Relaxed surfaces of Y4Sb3Se (Cmmm)

Miller indices refer to the conventional cell with roughly a = 8.5 Å, b = 12.0 Å, c = 4.3 Å. A slab's termination, or an adsorbate's site, needn't be the most stable one. Unless it was free, the lattice is the bulk crystal's, which may come from another functional.

A (201) slab (12 Sb, 4 Se and 16 Y atoms), relaxed in PBEsol:
32
Lattice="8.5152 0 0 -0.0043 8.5152 0 0 0 24.3917" pbc="T T F"
Sb 7.463 3.184 7.443
Sb 3.181 7.465 7.443
Sb 7.459 7.462 7.549
Se 3.181 3.183 7.728
Y 5.306 1.084 7.825
Y 1.081 5.306 7.825
Y 5.307 5.31 7.823
Y 1.077 1.077 7.934
Y 3.168 3.17 10.649
Y 7.475 3.169 10.616
Y 3.165 7.476 10.616
Se 1.063 1.064 10.745
Sb 5.32 5.323 10.74
Y 7.471 7.475 10.693
Sb 5.323 1.064 10.757
Sb 1.061 5.323 10.757
Sb 7.45 3.192 13.634
Sb 3.188 7.451 13.634
Se 7.448 7.452 13.646
Y 1.04 1.041 13.699
Sb 3.191 3.192 13.652
Y 5.343 5.346 13.743
Y 5.346 1.039 13.776
Y 1.036 5.347 13.776
Y 7.434 7.438 16.457
Y 3.204 3.205 16.569
Y 7.43 3.209 16.567
Y 3.205 7.431 16.567
Se 5.33 5.333 16.664
Sb 1.052 1.053 16.843
Sb 5.33 1.05 16.948
Sb 1.048 5.331 16.948

A (010) slab (9 Sb, 3 Se and 12 Y atoms), relaxed in PBEsol with the first 8 atoms held:
24
Lattice="4.2548 0 0 0 8.5166 0 0 0 30.3941" pbc="T T F"
Y 2.127 0 13.747
Sb 0 2.129 13.71
Y 2.127 4.258 13.673
Sb 0 6.387 13.71
Se 2.127 0 16.721
Y 0 2.085 16.721
Sb 2.127 4.258 16.721
Y 0 6.431 16.721
Sb 0 2.149 7.555
Sb 0 6.368 7.555
Y 2.127 0 7.809
Y 2.127 4.258 7.914
Sb 2.127 0 10.745
Y 0 2.168 10.676
Se 2.127 4.258 10.734
Y 0 6.348 10.676
Y 2.127 0 19.712
Sb 0 2.125 19.712
Sb 0 6.392 19.712
Y 2.127 4.258 19.756
Y 0 2.158 22.613
Y 0 6.359 22.613
Se 2.127 4.258 22.762
Sb 2.127 0 22.951
